Relaxed point defects in BePZnN3 (Cc)

Each is one defect in a periodic cell, named by the atoms that it adds and removes. Nearby atoms may have rearranged, and its site needn't be the most stable one. Unless it was free, the lattice is the bulk crystal's, which may come from another functional.

In in place of one Be atom (Be15InN48P16Zn16, charge +1), loosely relaxed in r2SCAN+rVV10:
96
Lattice="8.8753 5.1351 -0.0028 -8.8753 5.1351 0.0028 -0.0355 5.1351 9.456" pbc="T T T"
Be -2.929 4.339 0.05
Be 5.898 4.343 0.039
Zn -0.045 4.373 0.02
Zn -4.329 6.851 0.021
Zn 0.011 9.292 0.014
Be 1.504 6.944 0.051
Zn 4.453 6.855 0.059
N -1.661 1.863 1.638
N -1.664 7.008 1.648
N -6.095 4.458 1.661
N 2.774 4.469 1.651
N -2.713 4.327 1.77
N 1.711 6.91 1.783
N -2.728 9.463 1.762
N -0.049 4.006 1.994
N -4.492 6.589 2.005
N 4.38 6.588 2.038
N -7.175 6.895 2.027
N -0.059 9.142 2.007
P -1.515 3.41 2.324
P -1.528 8.549 2.325
Be -2.938 5.908 2.409
Be 5.918 5.898 2.421
P -5.915 5.965 2.405
Zn 0.036 5.99 2.38
P 2.915 6.005 2.35
Be 1.487 8.48 2.43
Zn -4.41 8.567 2.362
Zn 4.492 8.556 2.382
Zn -0.027 11.082 2.44
Be 1.477 3.376 2.494
N -1.663 3.236 4.009
N 2.76 5.822 4.031
N -1.676 8.378 4.008
N -6.07 5.801 4.064
N -2.721 5.921 4.123
N 6.163 5.916 4.129
N 1.706 3.378 4.172
N 1.72 8.499 4.158
N -4.498 8.819 4.348
N -0.058 6.246 4.382
N 4.39 8.808 4.368
N -0.057 11.376 4.4
Zn 0.015 4.263 4.729
P 2.926 4.276 4.691
P -1.53 6.839 4.682
Zn 4.488 6.842 4.695
P 7.354 6.832 4.697
Zn -4.383 6.856 4.72
Zn 0.022 9.398 4.718
P 2.937 9.4 4.709
Be -2.954 4.35 4.775
Be -7.393 6.925 4.798
Be 1.484 6.923 4.794
Be -2.96 9.483 4.775
N -1.696 7.014 6.367
N -6.09 9.577 6.375
N 2.774 9.599 6.386
N -1.69 12.145 6.381
N -2.745 9.464 6.499
N 6.137 9.473 6.493
N 1.701 12.045 6.508
N 1.713 6.901 6.563
N -0.074 3.981 6.719
N -4.503 6.598 6.692
N 4.4 6.6 6.68
N -0.088 9.156 6.7
Zn -0.017 5.948 6.973
P 2.968 5.975 7.003
P -1.536 8.552 7.037
P 7.332 8.551 7.045
P 2.923 11.158 7.044
Be -3.001 5.912 7.127
Be -7.404 8.481 7.141
Zn -4.402 8.542 7.104
Be 1.479 8.574 7.068
Zn 4.46 8.559 7.085
Be -2.953 11.047 7.124
Zn 0.019 11.128 7.079
N -1.68 8.358 8.735
N -5.928 10.863 8.681
N 2.797 11.047 8.748
N -1.735 13.513 8.735
N 1.642 8.813 8.758
N -2.733 11.046 8.858
N 6 11.061 8.858
N 1.707 13.654 8.868
N -0.332 6.038 8.967
N -4.478 8.771 9.112
N 4.316 8.806 9.083
N -0.078 11.437 9.074
P -1.665 6.807 9.399
P -5.924 9.362 9.432
P 2.918 9.524 9.416
P -1.55 11.984 9.411
In 1.418 6.931 9.45

In in place of one Be atom (Be15InN48P16Zn16, charge -1), loosely relaxed in r2SCAN+rVV10:
96
Lattice="8.8753 5.1351 -0.0028 -8.8753 5.1351 0.0028 -0.0355 5.1351 9.456" pbc="T T T"
In 1.605 2.002 0.007
Be -2.947 4.359 0.047
Be 5.927 4.393 0.009
Zn 4.464 6.785 0.038
Zn -4.386 6.946 0.019
Be 1.553 6.894 0.033
Zn 0.047 9.346 0.009
Zn -0.094 4.401 0.061
N -1.658 1.888 1.641
N -1.695 7.021 1.649
N -6.102 4.456 1.656
N 2.757 4.453 1.715
N -2.71 4.34 1.773
N 1.72 6.912 1.783
N -2.73 9.484 1.761
N -0.05 4.025 2.021
N -4.516 6.588 2.012
N 4.386 6.589 2.044
N -0.07 9.131 2.009
N -7.233 6.856 2.098
P -1.514 3.424 2.336
P 2.919 5.993 2.345
Zn -4.432 8.574 2.335
P -1.547 8.554 2.319
Zn 4.48 8.561 2.349
Be -2.964 5.92 2.405
Be 5.914 5.91 2.42
P -5.949 5.97 2.41
Zn 0.038 6.016 2.364
Be 1.502 8.477 2.413
Zn -0.044 11.08 2.418
Be 1.497 3.368 2.514
N -1.662 3.241 4.019
N 2.762 5.831 4.046
N -1.698 8.374 3.998
N -6.052 5.796 4.076
N -2.724 5.922 4.118
N 6.168 5.92 4.135
N 1.741 8.5 4.141
N 1.7 3.379 4.199
N -4.5 8.818 4.339
N 4.406 8.804 4.343
N -0.06 6.258 4.371
N -0.058 11.385 4.397
Zn 0.027 9.406 4.634
Zn 0.02 4.28 4.741
P 2.926 4.279 4.695
P -1.533 6.839 4.679
Zn 4.486 6.847 4.69
P 7.362 6.832 4.712
Zn -4.395 6.853 4.738
P 2.958 9.404 4.708
Be -2.949 4.349 4.769
Be -7.388 6.913 4.814
Be 1.499 6.923 4.789
Be -2.977 9.486 4.775
N -1.704 7.006 6.362
N -6.083 9.565 6.371
N 2.797 9.591 6.358
N -1.682 12.148 6.39
N 1.717 6.896 6.542
N -2.786 9.461 6.501
N 6.158 9.478 6.474
N 1.71 12.021 6.521
N -0.149 9.146 6.564
N -0.063 3.999 6.73
N -4.496 6.585 6.696
N 4.394 6.6 6.667
Zn 0.006 5.976 7.032
P 2.963 5.965 7.005
P -1.555 8.559 7.005
Be 1.427 8.62 6.995
P 7.342 8.556 7.044
Be -2.989 5.914 7.127
Be -7.4 8.455 7.149
Zn -4.419 8.519 7.129
Zn 4.464 8.57 7.073
Zn 0.081 11.049 7.146
Be -2.971 11.056 7.132
P 2.93 11.132 7.119
N 1.439 9.112 8.525
N -5.942 10.818 8.649
N -1.678 8.393 8.713
N -1.713 13.546 8.733
N 2.84 11.027 8.779
N 6.093 11.094 8.844
N -2.761 11.076 8.863
N 1.708 13.633 8.871
N -0.206 6.14 9.031
N 4.429 8.896 9.007
N -4.474 8.749 9.139
N -0.102 11.473 9.104
P -1.594 6.852 9.396
P 2.848 9.2 9.449
P -5.927 9.357 9.418
P -1.57 12.012 9.409

In in place of one Be atom (Be15InN48P16Zn16, charge -3), loosely relaxed in r2SCAN+rVV10:
96
Lattice="8.8753 5.1351 -0.0028 -8.8753 5.1351 0.0028 -0.0355 5.1351 9.456" pbc="T T T"
Be -2.874 4.261 0.045
Zn -0.119 4.25 0.023
Zn -4.335 6.803 0.037
Be 1.489 6.917 0.044
Be 5.829 4.314 0.065
Zn 4.429 6.869 0.142
Zn 0.193 9.47 0.052
N -6.094 4.482 1.652
N 2.749 4.483 1.664
N -1.664 7.014 1.663
N -2.706 4.348 1.8
N 1.688 6.924 1.792
N -2.748 9.485 1.785
N -0.08 4.005 2.048
N -4.473 6.589 2.031
N -7.118 6.967 2.028
N 7.112 7.013 1.959
N -0.065 9.171 2.008
N 4.344 6.614 2.102
P -1.534 8.572 2.308
P -1.563 3.363 2.411
Be -2.925 5.908 2.418
P -5.926 6.007 2.4
Zn 0.008 5.981 2.366
P 2.891 6.018 2.36
Be 1.48 8.516 2.419
Zn -4.415 8.574 2.354
Zn 4.5 8.599 2.377
Zn -0.083 11.187 2.391
Be 1.473 3.386 2.488
Be 5.955 5.973 2.496
N 2.743 5.832 4.037
N -1.672 8.412 3.989
N -1.687 3.327 4.129
N -6.072 5.812 4.073
N -2.718 5.951 4.121
N 1.722 8.527 4.144
N 1.737 3.388 4.174
N 6.156 5.952 4.206
N -4.485 8.845 4.333
N -0.056 6.289 4.394
N 4.388 8.834 4.368
N -0.067 11.431 4.411
Zn 0.012 4.262 4.658
P 2.94 4.29 4.697
Zn -4.383 6.877 4.715
P -1.542 6.886 4.693
Zn 4.498 6.875 4.7
P 2.941 9.417 4.716
Zn 0.014 9.464 4.696
Be -2.925 4.365 4.817
Be -7.417 6.94 4.812
P 7.343 6.897 4.807
Be 1.51 6.956 4.77
Be -2.955 9.535 4.788
N -1.753 7.092 6.308
N -6.031 9.594 6.369
N 2.79 9.586 6.401
N -1.691 12.187 6.448
N 0.053 3.829 6.543
N 1.82 6.937 6.503
N -2.745 9.514 6.47
N 6.116 9.52 6.484
N 1.708 12.009 6.514
N -4.538 6.627 6.677
N 4.447 6.635 6.677
N -0.066 9.169 6.66
Zn 0.223 5.903 6.799
P 3.04 5.988 7.024
P -1.539 8.588 7.03
Be -3.073 5.912 7.133
Be -7.378 8.442 7.117
Zn -4.35 8.555 7.138
Be 1.472 8.561 7.105
Zn 4.525 8.565 7.117
Be -2.895 11.105 7.12
P 2.918 11.139 7.063
Zn -0.036 11.178 7.077
P 7.441 8.901 7.241
N -0.939 5.248 8.121
N -1.704 8.36 8.638
N -5.837 10.86 8.655
N 1.615 8.69 8.806
N 2.766 10.988 8.755
N 5.777 11.006 8.837
N -1.805 13.453 8.811
N 1.767 13.602 8.846
N -2.736 10.992 8.888
P -1.575 6.394 9.149
N 4.27 8.743 9.123
N -4.465 8.753 9.144
N -0.084 11.388 9.105
In 1.092 6.723 9.432
P -5.907 9.38 9.409
P 2.865 9.453 9.426
P -1.564 11.959 9.408

In in place of one Be atom (Be15InN48P16Zn16, charge -2, atomic moments summing to 0.7 μB), loosely relaxed in r2SCAN+rVV10:
96
Lattice="8.8753 5.1351 -0.0028 -8.8753 5.1351 0.0028 -0.0355 5.1351 9.456" pbc="T T T"
Be -2.904 4.278 0.043
Zn -0.09 4.273 0.005
Zn -4.353 6.818 0.026
Be 1.492 6.913 0.047
Be 5.861 4.351 0.075
Zn 4.422 6.881 0.122
Zn 0.13 9.377 0.073
N -6.101 4.472 1.657
N 2.755 4.473 1.662
N -1.666 7.005 1.664
N -2.713 4.325 1.782
N 1.689 6.914 1.792
N 7.132 6.978 1.839
N -2.744 9.476 1.792
N -0.079 3.985 2.019
N -4.477 6.583 2.02
N -7.131 6.941 2.021
N -0.065 9.158 2.026
N 4.349 6.608 2.087
P -1.536 8.559 2.32
P -1.556 3.35 2.368
Be -2.93 5.897 2.412
P -5.924 5.994 2.401
Zn 0.012 5.965 2.362
P 2.897 6.01 2.358
Be 1.483 8.502 2.428
Zn -4.414 8.565 2.36
Zn 4.49 8.587 2.385
Zn -0.064 11.155 2.429
Be 1.479 3.375 2.479
Be 5.945 5.954 2.468
N 2.748 5.827 4.037
N -1.675 8.401 3.997
N -1.691 3.288 4.08
N -6.068 5.81 4.074
N -2.722 5.937 4.117
N 1.723 8.523 4.149
N 1.734 3.383 4.168
N 6.16 5.946 4.187
N -4.488 8.836 4.343
N -0.058 6.272 4.385
N 4.39 8.824 4.376
N -0.066 11.419 4.419
Zn 0.002 4.241 4.645
P 2.935 4.286 4.697
Zn -4.381 6.868 4.727
P -1.543 6.871 4.682
Zn 4.497 6.863 4.707
Zn 0.019 9.447 4.709
P 2.942 9.414 4.72
Be -2.929 4.359 4.812
Be -7.408 6.936 4.812
Be 1.511 6.95 4.763
P 7.341 6.883 4.801
Be -2.957 9.526 4.785
N -1.74 7.076 6.309
N -6.048 9.596 6.374
N 2.79 9.593 6.402
N -1.695 12.199 6.443
N 1.803 6.944 6.501
N -2.741 9.509 6.478
N 6.125 9.538 6.499
N 1.711 12.021 6.516
N 0.039 3.873 6.553
N -4.525 6.625 6.698
N 4.432 6.626 6.694
N -0.071 9.17 6.68
Zn 0.187 5.931 6.766
P 3.012 5.993 7.025
P -1.54 8.576 7.015
Be -7.382 8.459 7.117
Zn -4.365 8.564 7.124
Be 1.482 8.566 7.104
Zn 4.525 8.567 7.112
Be -2.902 11.106 7.124
P 2.921 11.146 7.066
Zn -0.033 11.186 7.071
Be -3.045 5.934 7.158
P 7.437 8.894 7.236
N -0.862 5.323 8.206
N -1.711 8.322 8.647
N -5.925 10.885 8.677
N 1.636 8.689 8.799
N 2.77 10.996 8.759
N -1.772 13.469 8.819
N -2.742 11.001 8.885
N 5.862 11.072 8.897
N 1.742 13.612 8.854
N -4.485 8.777 9.126
N 4.301 8.772 9.116
N -0.087 11.389 9.099
P -1.522 6.563 9.184
In 1.058 6.751 9.444
P -5.93 9.386 9.417
P 2.882 9.458 9.423
P -1.564 11.958 9.413

In in place of one Be atom (Be15InN48P16Zn16, atomic moments summing to 0.6 μB), loosely relaxed in r2SCAN+rVV10:
96
Lattice="8.8753 5.1351 -0.0028 -8.8753 5.1351 0.0028 -0.0355 5.1351 9.456" pbc="T T T"
Be -2.939 4.345 0.043
Zn -0.034 4.33 0.011
Be 5.884 4.347 0.041
Zn -4.339 6.84 0.035
Zn 0.041 9.392 0.046
In 1.344 1.66 0.087
Be 1.496 6.94 0.053
Zn 4.386 6.865 0.074
N -1.672 1.858 1.601
N -1.655 6.999 1.645
N -6.076 4.48 1.68
N 2.782 4.478 1.66
N -2.696 4.323 1.763
N 1.72 6.913 1.787
N -2.721 9.456 1.76
N -0.037 4.003 1.998
N -4.422 6.571 2.021
N -0.055 9.107 2.037
N 4.386 6.596 2.054
N -7.033 6.996 2.116
P -1.504 3.393 2.303
P -1.523 8.539 2.326
Be -2.907 5.893 2.41
Be 5.935 5.898 2.405
P -5.861 5.996 2.441
Zn 0.039 5.992 2.373
P 2.924 6.009 2.355
Be 1.502 8.488 2.433
Zn -4.404 8.555 2.365
Zn 4.501 8.573 2.381
Zn 0.062 11.095 2.363
Be 1.513 3.412 2.514
N -1.659 3.223 3.994
N 2.764 5.826 4.036
N -1.693 8.376 4.009
N -6.033 5.791 4.099
N -2.713 5.906 4.127
N 6.176 5.909 4.117
N 1.699 3.401 4.202
N 1.732 8.499 4.161
N -4.501 8.82 4.349
N -0.059 6.256 4.382
N 4.404 8.794 4.38
N -0.042 11.371 4.364
Zn 0.001 4.263 4.708
P 2.927 4.285 4.706
P -1.538 6.844 4.681
Zn 4.507 6.833 4.689
P 7.372 6.822 4.679
Zn -4.366 6.86 4.737
Zn 0.028 9.399 4.704
P 2.952 9.389 4.725
Be -2.946 4.339 4.78
Be -7.383 6.923 4.789
Be 1.498 6.925 4.788
Be -2.962 9.483 4.769
N -1.726 7.028 6.346
N -6.076 9.578 6.385
N 2.775 9.579 6.404
N -1.678 12.138 6.369
N 1.729 6.896 6.542
N -2.753 9.473 6.489
N 6.146 9.467 6.499
N 1.695 12.032 6.51
N -0.063 3.966 6.693
N -4.518 6.593 6.7
N 4.41 6.602 6.671
N -0.089 9.144 6.699
Zn -0.002 5.95 6.889
P 2.978 5.979 7.014
P 7.349 8.547 7.047
P -1.549 8.555 7.028
Be -3.021 5.904 7.137
Be -7.406 8.475 7.144
Zn -4.405 8.541 7.117
Be 1.477 8.535 7.101
Zn 4.472 8.548 7.102
Be -2.951 11.053 7.119
Zn 0.017 11.117 7.084
P 2.911 11.141 7.053
N -1.725 8.375 8.718
N -5.912 10.88 8.676
N -1.715 13.513 8.734
N -0.471 6.044 8.771
N 1.646 8.705 8.795
N 2.761 11.005 8.75
N -2.734 11.053 8.853
N 5.907 11.069 8.87
N 1.707 13.65 8.87
N -4.495 8.778 9.123
N 4.315 8.79 9.096
N -0.077 11.412 9.079
P -1.723 6.807 9.346
P -5.941 9.388 9.442
P 2.9 9.477 9.425
P -1.545 11.984 9.408

In in place of one Be atom (Be15InN48P16Zn16, charge +1), relaxed in HSE06:
96
Lattice="8.8753 5.1351 -0.0028 -8.8753 5.1351 0.0028 -0.0355 5.1351 9.456" pbc="T T T"
Be 5.9 4.345 0.04
Zn -0.047 4.372 0.015
Zn -4.323 6.844 0.021
Zn 0.008 9.291 0.01
Be -2.928 4.339 0.05
Be 1.507 6.945 0.052
Zn 4.452 6.853 0.056
N -1.666 1.87 1.632
N 2.769 4.477 1.645
N -1.67 7.015 1.643
N -6.1 4.466 1.655
N -2.707 4.331 1.769
N 1.719 6.914 1.782
N -2.721 9.465 1.762
N -0.051 4.001 1.998
N -4.494 6.582 2.013
N 4.379 6.584 2.043
N -7.17 6.898 2.02
N -0.061 9.134 2.012
P -1.516 3.409 2.322
P 2.915 6.005 2.349
P -1.529 8.547 2.325
Be -2.936 5.909 2.41
Be 5.921 5.898 2.42
P -5.918 5.964 2.405
Zn 0.037 5.996 2.379
Be 1.489 8.48 2.43
Zn -4.409 8.571 2.363
Zn 4.492 8.562 2.383
Zn -0.026 11.081 2.442
Be 1.478 3.375 2.493
N -1.671 3.229 4.003
N 2.752 5.815 4.026
N -1.683 8.371 4.004
N -6.077 5.794 4.06
N -2.715 5.918 4.123
N 6.169 5.913 4.128
N 1.711 3.375 4.17
N 1.727 8.496 4.157
N -0.06 6.251 4.388
N -4.5 8.826 4.355
N 4.388 8.813 4.376
N -0.059 11.382 4.407
Zn 0.012 4.258 4.726
P 2.923 4.278 4.691
P -1.531 6.841 4.682
Zn 4.487 6.837 4.694
P 7.352 6.834 4.696
Zn -4.385 6.853 4.723
Zn 0.022 9.394 4.72
P 2.936 9.401 4.71
Be -2.953 4.351 4.777
Be -7.393 6.926 4.799
Be 1.485 6.923 4.793
Be -2.959 9.484 4.775
N -1.701 7.02 6.362
N -6.097 9.583 6.37
N 2.767 9.604 6.383
N -1.695 12.15 6.377
N -2.739 9.466 6.498
N 6.144 9.476 6.492
N 1.707 12.047 6.506
N 1.719 6.903 6.562
N -0.075 3.974 6.725
N -4.505 6.591 6.7
N 4.399 6.594 6.686
N -0.089 9.148 6.708
Zn -0.021 5.949 6.971
P 2.966 5.973 7.003
P 7.331 8.549 7.044
P -1.538 8.55 7.037
P 2.921 11.156 7.045
Be -2.999 5.911 7.128
Be -7.402 8.48 7.141
Zn -4.402 8.545 7.102
Be 1.48 8.572 7.069
Zn 4.462 8.563 7.084
Be -2.951 11.047 7.122
Zn 0.021 11.131 7.079
N -1.688 8.351 8.729
N -5.942 10.862 8.679
N 2.791 11.041 8.743
N -1.741 13.508 8.731
N 1.648 8.802 8.761
N -2.724 11.042 8.857
N 6.009 11.06 8.858
N 1.714 13.651 8.867
N -0.321 6.053 8.977
N -4.481 8.778 9.119
N 4.315 8.811 9.092
N -0.078 11.443 9.082
P -1.661 6.809 9.397
P -5.926 9.366 9.431
P 2.916 9.525 9.415
P -1.55 11.986 9.41
In 1.425 6.932 9.453

In in place of one Be atom (Be15InN48P16Zn16, atomic moments summing to 0.6 μB), relaxed in HSE06:
96
Lattice="8.8753 5.1351 -0.0028 -8.8753 5.1351 0.0028 -0.0355 5.1351 9.456" pbc="T T T"
Be -2.936 4.345 0.043
Zn -0.036 4.331 0.006
Be 5.885 4.348 0.043
Zn -4.336 6.835 0.036
Zn 0.038 9.386 0.05
In 1.354 1.671 0.088
Be 1.497 6.941 0.053
Zn 4.39 6.863 0.071
N -1.68 1.866 1.594
N -1.662 7.004 1.639
N -6.084 4.488 1.673
N 2.777 4.486 1.653
N -2.69 4.326 1.761
N 1.728 6.917 1.785
N -2.714 9.458 1.759
N -0.04 3.997 2.002
N -4.422 6.558 2.03
N -0.055 9.092 2.047
N 4.385 6.591 2.058
N -7.023 7.004 2.114
P -1.505 3.391 2.301
P -1.525 8.536 2.327
Be -2.904 5.893 2.41
Be 5.938 5.899 2.403
P -5.864 5.995 2.439
Zn 0.042 5.998 2.372
P 2.924 6.008 2.352
Be 1.503 8.485 2.435
Zn -4.405 8.555 2.364
Zn 4.499 8.577 2.379
Zn 0.06 11.088 2.368
Be 1.515 3.414 2.513
N -1.667 3.215 3.988
N 2.757 5.818 4.029
N -1.702 8.368 4.005
N -6.042 5.783 4.091
N -2.707 5.903 4.126
N 6.181 5.906 4.116
N 1.704 3.398 4.2
N 1.742 8.495 4.161
N -0.062 6.262 4.39
N -4.503 8.825 4.355
N 4.402 8.8 4.386
N -0.045 11.375 4.371
Zn -0.002 4.257 4.709
P 2.924 4.285 4.705
P -1.54 6.846 4.682
Zn 4.502 6.829 4.69
P 7.369 6.824 4.679
Zn -4.373 6.854 4.739
Zn 0.03 9.393 4.705
P 2.952 9.39 4.726
Be -2.944 4.34 4.781
Be -7.383 6.925 4.789
Be 1.501 6.924 4.787
Be -2.961 9.483 4.769
N -1.732 7.034 6.343
N -6.081 9.585 6.38
N 2.769 9.585 6.399
N -1.683 12.144 6.366
N 1.738 6.898 6.538
N -2.747 9.477 6.487
N 6.154 9.47 6.498
N 1.702 12.035 6.507
N -0.063 3.958 6.701
N -4.519 6.586 6.709
N 4.409 6.599 6.677
N -0.091 9.136 6.707
Zn -0.004 5.95 6.888
P 2.978 5.978 7.013
P 7.349 8.545 7.048
P -1.552 8.553 7.027
Be -3.018 5.903 7.139
Be -7.402 8.475 7.144
Zn -4.404 8.545 7.121
Be 1.479 8.533 7.097
Zn 4.473 8.555 7.101
Be -2.949 11.054 7.118
Zn 0.018 11.12 7.081
P 2.909 11.139 7.053
N -1.736 8.37 8.714
N -5.921 10.877 8.673
N 2.757 11.002 8.745
N -1.722 13.508 8.731
N -0.458 6.057 8.781
N 1.65 8.706 8.793
N -2.726 11.05 8.851
N 5.919 11.067 8.87
N 1.713 13.647 8.871
N -4.497 8.783 9.133
N 4.312 8.797 9.105
N -0.079 11.419 9.085
P -1.718 6.809 9.346
P -5.943 9.391 9.44
P 2.896 9.481 9.422
P -1.546 11.985 9.406

In in place of one Be atom (Be15InN48P16Zn16, charge -1), loosely relaxed in HSE06:
96
Lattice="8.8753 5.1351 -0.0028 -8.8753 5.1351 0.0028 -0.0355 5.1351 9.456" pbc="T T T"
In 1.611 1.992 0.011
P 2.893 4.055 0.001
Be -2.945 4.36 0.047
Be 5.935 4.398 0.009
Zn 4.453 6.774 0.034
Zn -4.38 6.948 0.021
Be 1.557 6.891 0.03
Zn 0.048 9.341 0.005
Zn -0.093 4.401 0.054
N -1.666 1.898 1.632
N -1.698 7.029 1.642
N -6.104 4.462 1.65
N 2.754 4.459 1.71
N -2.705 4.345 1.772
N 1.725 6.916 1.78
N -2.724 9.487 1.761
N -0.055 4.018 2.024
N -4.516 6.579 2.022
N 4.384 6.58 2.05
N -0.071 9.125 2.015
N -7.23 6.859 2.099
P -1.518 3.424 2.334
P 2.916 5.993 2.343
Zn -4.434 8.576 2.339
P -1.547 8.554 2.32
Be -2.959 5.922 2.406
Be 5.916 5.91 2.419
P -5.951 5.969 2.409
Zn 0.04 6.019 2.363
Be 1.505 8.479 2.413
Zn 4.482 8.559 2.351
Zn -0.05 11.083 2.419
Be 1.499 3.371 2.51
N -1.671 3.235 4.012
N 2.753 5.824 4.038
N -1.704 8.37 3.994
N -6.06 5.79 4.07
N -2.716 5.92 4.118
N 6.175 5.919 4.134
N 1.747 8.497 4.14
N 1.705 3.377 4.193
N -4.502 8.827 4.346
N -0.062 6.265 4.376
N 4.403 8.809 4.352
N -0.061 11.391 4.403
Zn 0.026 9.402 4.644
Zn 0.018 4.277 4.737
P 2.924 4.28 4.692
P -1.533 6.843 4.678
Zn 4.483 6.84 4.689
P 7.36 6.837 4.712
Zn -4.396 6.852 4.738
P 2.955 9.405 4.71
Be -2.948 4.351 4.77
Be -7.388 6.916 4.812
Be 1.5 6.924 4.789
Be -2.975 9.489 4.776
N -1.708 7.015 6.358
N -6.087 9.571 6.364
N 2.788 9.596 6.358
N -1.688 12.157 6.386
N 1.725 6.896 6.538
N -2.779 9.467 6.5
N 6.165 9.483 6.473
N 1.715 12.026 6.515
N -0.148 9.14 6.583
N -0.063 3.992 6.733
N -4.502 6.576 6.703
N 4.392 6.595 6.673
Zn 0.004 5.976 7.029
P 2.963 5.962 7.004
P -1.559 8.559 7.008
Be 1.431 8.618 7.002
P 7.342 8.557 7.044
Be -2.988 5.917 7.126
Be -7.396 8.455 7.148
Zn -4.418 8.519 7.129
Zn 4.466 8.576 7.076
Be -2.969 11.058 7.131
Zn 0.08 11.058 7.138
P 2.923 11.129 7.12
N 1.454 9.088 8.539
N -5.949 10.814 8.644
N -1.684 8.386 8.71
N -1.716 13.541 8.729
N 2.824 11.019 8.772
N 6.094 11.096 8.842
N -2.753 11.074 8.861
N 1.717 13.628 8.87
N -0.209 6.142 9.035
N 4.435 8.912 9.016
N -4.475 8.751 9.148
N -0.103 11.476 9.106
P -1.595 6.851 9.392
P -5.926 9.358 9.416
P -1.57 12.013 9.406

In in place of one Be atom (Be15InN48P16Zn16, charge -2, atomic moments summing to 0.7 μB), loosely relaxed in HSE06:
96
Lattice="8.8753 5.1351 -0.0028 -8.8753 5.1351 0.0028 -0.0355 5.1351 9.456" pbc="T T T"
Be -2.898 4.276 0.042
Zn -0.099 4.277 0.001
Zn -4.351 6.812 0.026
Be 1.495 6.914 0.049
Be 5.86 4.353 0.077
Zn 4.431 6.877 0.12
Zn 0.128 9.363 0.068
N -6.108 4.478 1.652
N 2.75 4.481 1.657
N -1.673 7.014 1.657
N -2.706 4.326 1.781
N 1.694 6.917 1.793
N 7.128 6.983 1.839
N -2.74 9.48 1.791
N -0.081 3.979 2.024
N -4.481 6.572 2.027
N -7.128 6.943 2.023
N -0.066 9.155 2.03
N 4.348 6.601 2.093
P -1.538 8.561 2.317
P -1.557 3.347 2.371
Be -2.928 5.897 2.409
P -5.928 5.992 2.4
Zn 0.007 5.969 2.36
P 2.896 6.009 2.356
Be 1.483 8.502 2.428
Zn -4.417 8.566 2.36
Zn 4.493 8.586 2.385
Zn -0.074 11.163 2.436
Be 1.479 3.376 2.48
Be 5.951 5.958 2.472
N 2.741 5.822 4.032
N -1.68 8.396 3.989
N -1.699 3.286 4.077
N -6.076 5.802 4.068
N -2.716 5.935 4.113
N 1.732 8.52 4.148
N 1.74 3.381 4.166
N 6.167 5.947 4.19
N -0.06 6.277 4.392
N -4.489 8.842 4.35
N 4.389 8.829 4.383
N -0.069 11.427 4.431
Zn 0.001 4.232 4.649
P 2.935 4.288 4.696
Zn -4.384 6.862 4.73
P -1.544 6.873 4.677
Zn 4.496 6.859 4.712
Zn 0.019 9.446 4.71
P 2.943 9.415 4.721
Be -2.927 4.361 4.81
Be -7.407 6.939 4.813
Be 1.514 6.95 4.763
P 7.339 6.89 4.805
Be -2.955 9.529 4.786
N -1.745 7.081 6.3
N -6.051 9.602 6.369
N 2.785 9.597 6.398
N -1.701 12.216 6.446
N 1.808 6.944 6.502
N -2.733 9.513 6.479
N 6.132 9.54 6.497
N 1.718 12.023 6.515
N 0.037 3.86 6.566
Zn 0.184 5.924 6.747
N -4.526 6.614 6.705
N 4.43 6.619 6.705
N -0.073 9.163 6.686
P 3.01 5.99 7.025
P -1.54 8.571 7.01
Be -7.377 8.456 7.119
Zn -4.362 8.563 7.126
Be 1.484 8.565 7.098
Zn 4.529 8.569 7.115
Be -2.896 11.109 7.12
P 2.92 11.142 7.066
Zn -0.035 11.193 7.074
Be -3.041 5.931 7.158
P 7.436 8.898 7.241
N -0.866 5.325 8.199
N -1.711 8.299 8.638
N -5.934 10.878 8.674
N 1.637 8.694 8.794
N 2.766 10.993 8.755
N -1.777 13.469 8.813
N -2.731 10.999 8.882
N 5.868 11.066 8.895
N 1.751 13.608 8.855
N -4.486 8.783 9.134
N 4.296 8.778 9.126
N -0.088 11.397 9.109
P -1.519 6.558 9.17
In 1.073 6.766 9.449
P -5.93 9.387 9.417
P 2.879 9.463 9.423
P -1.564 11.963 9.412
